Relaxed structures: I41md NbP(101) on P63/mmc Pt2B(0001)

3 cells of NbP(101) on 8 of Pt2B(0001), with [13-1] along [5-4-10]; the film is strained by +1.2% and −1.5% in the plane and +0.1% along its normal. The learned potential PET-MAD placed the film on the substrate, for up to three pairs of terminations. DFT then relaxed up to 6 Å on each side of the interface, with the rest of the substrate held and the rest of the film rigid, and the same atoms of each slab alone.

The interface (24 B, 24 Nb, 24 P and 48 Pt atoms), relaxed in r2SCAN+rVV10:
120
Lattice="-1.4616 7.5949 0 -7.3082 -2.5316 0 0 0 40.32" pbc="T T F"
Pt -7.306 -0.848 6.716
Pt -4.383 -0.848 6.716
Pt -5.844 1.683 6.716
Pt -2.921 1.683 6.716
Pt -7.306 4.215 6.716
Pt -4.383 4.215 6.716
Pt -1.46 4.215 6.716
Pt -2.921 6.747 6.716
B -5.842 -1.689 8.058
B -7.303 0.843 8.058
B -4.38 0.843 8.058
B -1.457 0.843 8.058
B -5.842 3.375 8.058
B -2.918 3.375 8.058
B -4.38 5.906 8.058
B -1.457 5.906 8.058
Pt -7.305 -0.841 9.511
Pt -4.381 -0.841 9.511
Pt -5.843 1.691 9.511
Pt -2.92 1.691 9.511
Pt -7.305 4.222 9.511
Pt -4.381 4.222 9.511
Pt -1.458 4.222 9.511
Pt -2.92 6.754 9.511
Pt -5.846 -1.688 11.885
Pt -7.308 0.844 11.885
Pt -4.385 0.844 11.885
Pt -1.462 0.844 11.885
Pt -5.846 3.376 11.885
Pt -2.923 3.375 11.885
Pt -4.385 5.907 11.885
Pt -1.462 5.907 11.885
B -7.308 -0.844 13.271
B -4.385 -0.844 13.271
B -5.846 1.688 13.271
B -2.923 1.688 13.271
B -7.308 4.219 13.271
B -4.385 4.219 13.271
B -1.462 4.219 13.271
B -2.923 6.751 13.271
Pt -5.846 -1.688 14.658
Pt -7.308 0.844 14.658
Pt -4.385 0.844 14.658
Pt -1.462 0.844 14.658
Pt -5.846 3.376 14.658
Pt -2.923 3.375 14.658
Pt -4.385 5.907 14.658
Pt -1.462 5.907 14.658
Pt -4.388 -0.875 17.016
Pt -5.88 1.637 16.954
Pt -2.934 1.71 17.031
Pt -7.211 4.191 17.027
Pt -1.481 4.248 17.036
Pt -2.868 6.811 17.035
Pt -7.303 -0.875 17.097
Pt -4.36 4.218 17.229
B -7.325 0.788 18.341
B -4.358 0.837 18.311
B -1.406 5.939 18.342
B -4.34 5.952 18.302
B -5.878 -1.725 18.393
B -1.476 0.891 18.442
B -5.792 3.353 18.446
B -2.904 3.355 18.413
Pt -5.832 1.638 19.646
Pt -4.395 -0.857 19.723
Pt -1.42 4.188 19.747
Pt -2.926 1.704 19.822
Pt -7.336 4.208 19.808
Pt -2.955 6.721 19.777
Pt -7.325 -0.914 19.929
Pt -4.618 3.987 20.478
P -3.585 5.596 21.81
P -5.062 -0.283 21.872
P -7.949 1.395 21.909
Nb -2.691 0.397 22.203
Nb -1.236 6.309 22.201
Nb -5.586 2.136 22.264
Nb -7.206 -0.675 23.023
Nb -2.818 3.552 23.018
Nb -5.741 5.246 23.024
P -1.035 -0.107 24.028
P -3.942 1.583 24.048
P -6.889 3.29 24.05
P -5.54 -1.146 24.872
P -1.148 3.066 24.872
P -4.075 4.756 24.853
Nb -3.171 -0.43 25.38
Nb -6.091 1.266 25.387
Nb -1.711 5.478 25.381
Nb -0.368 1.052 26.184
Nb -3.289 2.745 26.184
Nb -6.211 4.433 26.186
P -4.428 0.768 27.259
P -7.352 2.456 27.259
P -2.967 6.675 27.259
P -6.005 -1.959 28.05
P -1.62 2.26 28.05
P -4.543 3.948 28.05
Nb -3.644 -1.246 28.587
Nb -6.567 0.442 28.587
Nb -2.182 4.661 28.587
Nb -0.827 0.256 29.391
Nb -3.75 1.944 29.391
Nb -6.673 3.632 29.391
P -4.9 -0.047 30.427
P -7.824 1.64 30.427
P -3.439 5.86 30.427
P -2.084 1.454 31.295
P -5.007 3.142 31.295
P -7.93 4.83 31.295
Nb -7.009 -0.322 31.816
Nb -2.625 3.897 31.816
Nb -5.548 5.585 31.816
Nb -4.252 1.071 32.455
Nb -7.175 2.759 32.455
Nb -2.791 6.978 32.455
P -5.297 -0.721 33.662
P -0.912 3.498 33.662
P -3.835 5.186 33.662

The strained slab of I41md NbP(101) alone (24 Nb and 24 P atoms), relaxed in r2SCAN+rVV10:
48
Lattice="-1.4616 7.5949 0 -7.3082 -2.5316 0 0 0 25.6" pbc="T T F"
P -5.08 -0.343 6.818
P -8.004 1.345 6.818
P -3.619 5.564 6.818
Nb -2.753 0.313 7.364
Nb -5.676 2.001 7.364
Nb -1.291 6.221 7.364
Nb -7.195 -0.631 8.123
Nb -2.81 3.589 8.123
Nb -5.734 5.276 8.123
P -1.037 -0.09 9.121
P -3.96 1.598 9.121
P -6.883 3.285 9.121
P -5.545 -1.147 9.969
P -1.16 3.072 9.969
P -4.083 4.76 9.969
Nb -3.178 -0.423 10.469
Nb -6.101 1.264 10.469
Nb -1.716 5.484 10.469
Nb -0.381 1.047 11.274
Nb -3.304 2.734 11.274
Nb -6.227 4.422 11.274
P -4.441 0.763 12.351
P -7.364 2.451 12.351
P -2.979 6.67 12.351
P -6.017 -1.964 13.143
P -1.633 2.256 13.143
P -4.556 3.943 13.143
Nb -3.656 -1.251 13.679
Nb -6.579 0.437 13.679
Nb -2.194 4.656 13.679
Nb -0.839 0.251 14.483
Nb -3.763 1.939 14.483
Nb -6.686 3.627 14.483
P -4.913 -0.052 15.52
P -7.836 1.636 15.52
P -3.451 5.855 15.52
P -2.096 1.45 16.388
P -5.02 3.138 16.388
P -7.943 4.825 16.388
Nb -7.022 -0.327 16.909
Nb -2.637 3.892 16.909
Nb -5.56 5.58 16.909
Nb -4.265 1.067 17.548
Nb -7.188 2.754 17.548
Nb -2.803 6.974 17.548
P -5.309 -0.726 18.754
P -0.924 3.493 18.754
P -3.848 5.181 18.754

The interface (24 B, 24 Nb, 24 P and 48 Pt atoms), relaxed in r2SCAN+rVV10:
120
Lattice="-1.4616 7.5949 0 -7.3082 -2.5316 0 0 0 40.32" pbc="T T F"
Pt -7.306 -0.848 7.017
Pt -4.383 -0.848 7.017
Pt -5.844 1.683 7.017
Pt -2.921 1.683 7.017
Pt -7.306 4.215 7.017
Pt -4.383 4.215 7.017
Pt -1.46 4.215 7.017
Pt -2.921 6.747 7.017
B -5.842 -1.689 8.359
B -7.303 0.843 8.359
B -4.38 0.843 8.359
B -1.457 0.843 8.359
B -5.842 3.375 8.359
B -2.918 3.375 8.359
B -4.38 5.906 8.359
B -1.457 5.906 8.359
Pt -7.305 -0.841 9.812
Pt -4.381 -0.841 9.812
Pt -5.843 1.691 9.812
Pt -2.92 1.691 9.812
Pt -7.305 4.222 9.812
Pt -4.381 4.222 9.812
Pt -1.458 4.222 9.812
Pt -2.92 6.754 9.812
Pt -5.846 -1.688 12.186
Pt -7.308 0.844 12.186
Pt -4.385 0.844 12.186
Pt -1.462 0.844 12.186
Pt -5.846 3.376 12.186
Pt -2.923 3.375 12.186
Pt -4.385 5.907 12.186
Pt -1.462 5.907 12.186
B -7.308 -0.844 13.572
B -4.385 -0.844 13.572
B -5.846 1.688 13.572
B -2.923 1.688 13.572
B -7.308 4.219 13.572
B -4.385 4.219 13.572
B -1.462 4.219 13.572
B -2.923 6.751 13.572
Pt -5.846 -1.688 14.959
Pt -7.308 0.844 14.959
Pt -4.385 0.844 14.959
Pt -1.462 0.844 14.959
Pt -5.846 3.376 14.959
Pt -2.923 3.375 14.959
Pt -4.385 5.907 14.959
Pt -1.462 5.907 14.959
Pt -4.375 -0.854 17.332
Pt -5.802 1.725 17.258
Pt -4.32 4.254 17.314
Pt -1.432 4.273 17.316
Pt -2.913 6.772 17.346
Pt -7.288 -0.864 17.41
Pt -2.852 1.736 17.424
Pt -7.274 4.245 17.393
B -7.257 0.846 18.566
B -4.331 0.864 18.584
B -5.765 3.44 18.626
B -5.851 -1.689 18.741
B -1.48 0.838 18.745
B -2.865 3.443 18.702
B -4.389 5.95 18.676
B -1.391 5.939 18.675
Pt -5.79 1.715 19.907
Pt -4.459 -0.739 20.046
Pt -1.294 4.212 20.036
Pt -4.293 4.339 20.077
Pt -2.841 6.691 20.102
Pt -7.39 -0.992 20.215
Pt -7.093 4.25 20.233
Pt -2.956 1.888 20.257
P -3.013 -0.112 21.891
P -1.483 5.749 21.911
P -5.949 1.49 22.112
P -3.219 2.881 22.48
P -6.106 4.559 22.477
P -7.541 -1.28 22.584
Nb -5.153 -0.613 23.148
Nb -3.727 5.334 23.063
Nb -0.858 3.648 23.157
Nb -2.353 0.947 23.974
Nb -5.27 2.668 24.019
Nb -8.209 4.33 23.979
P -3.486 -1.051 24.994
P -6.427 0.654 25.013
P -2.07 4.884 24.993
P -0.688 0.47 25.838
P -3.6 2.145 25.848
P -6.551 3.849 25.852
Nb -1.248 2.879 26.35
Nb -4.177 4.552 26.349
Nb -5.63 -1.342 26.352
Nb -2.835 0.129 27.155
Nb -5.758 1.817 27.155
Nb -1.373 6.036 27.155
P -6.896 -0.161 28.226
P -2.512 4.059 28.226
P -5.435 5.746 28.226
P -1.197 -0.409 29.027
P -4.12 1.279 29.027
P -7.043 2.967 29.027
Nb -1.746 2.012 29.518
Nb -4.669 3.7 29.518
Nb -7.592 5.388 29.518
Nb -3.308 -0.692 30.404
Nb -6.231 0.995 30.404
Nb -1.846 5.215 30.404
P -7.395 -1.024 31.318
P -3.01 3.195 31.318
P -5.934 4.883 31.318
P -4.557 0.521 32.392
P -7.48 2.208 32.392
P -3.095 6.428 32.392
Nb -2.15 1.31 32.679
Nb -5.074 2.997 32.679
Nb -7.997 4.685 32.679
Nb -6.802 0.012 33.363
Nb -2.417 4.232 33.363
Nb -5.341 5.919 33.363

The strained slab of I41md NbP(101) alone (24 Nb and 24 P atoms), relaxed in r2SCAN+rVV10:
48
Lattice="-1.4616 7.5949 0 -7.3082 -2.5316 0 0 0 25.6" pbc="T T F"
P -2.928 -0.053 7.047
P -5.852 1.635 7.047
P -1.467 5.854 7.047
P -7.479 -1.185 7.856
P -3.094 3.035 7.856
P -6.018 4.722 7.856
Nb -5.1 -0.44 8.293
Nb -8.024 1.247 8.293
Nb -3.639 5.467 8.293
Nb -2.302 1.031 9.12
Nb -5.225 2.719 9.12
Nb -8.149 4.406 9.12
P -3.451 -0.96 10.19
P -6.375 0.728 10.19
P -1.99 4.947 10.19
P -0.649 0.518 11.033
P -3.572 2.206 11.033
P -6.496 3.894 11.033
Nb -5.586 -1.283 11.553
Nb -1.201 2.937 11.553
Nb -4.125 4.624 11.553
Nb -2.783 0.199 12.355
Nb -5.706 1.887 12.355
Nb -1.322 6.106 12.355
P -6.845 -0.091 13.425
P -2.46 4.129 13.425
P -5.383 5.817 13.425
P -1.145 -0.338 14.227
P -4.068 1.349 14.227
P -6.991 3.037 14.227
Nb -1.694 2.083 14.718
Nb -4.617 3.77 14.718
Nb -7.541 5.458 14.718
Nb -3.256 -0.622 15.604
Nb -6.179 1.066 15.604
Nb -1.795 5.285 15.604
P -7.344 -0.954 16.518
P -2.959 3.265 16.518
P -5.882 4.953 16.518
P -4.505 0.591 17.592
P -7.428 2.279 17.592
P -3.043 6.498 17.592
Nb -2.099 1.38 17.879
Nb -5.022 3.068 17.879
Nb -7.945 4.755 17.879
Nb -6.751 0.082 18.563
Nb -2.366 4.302 18.563
Nb -5.289 5.99 18.563
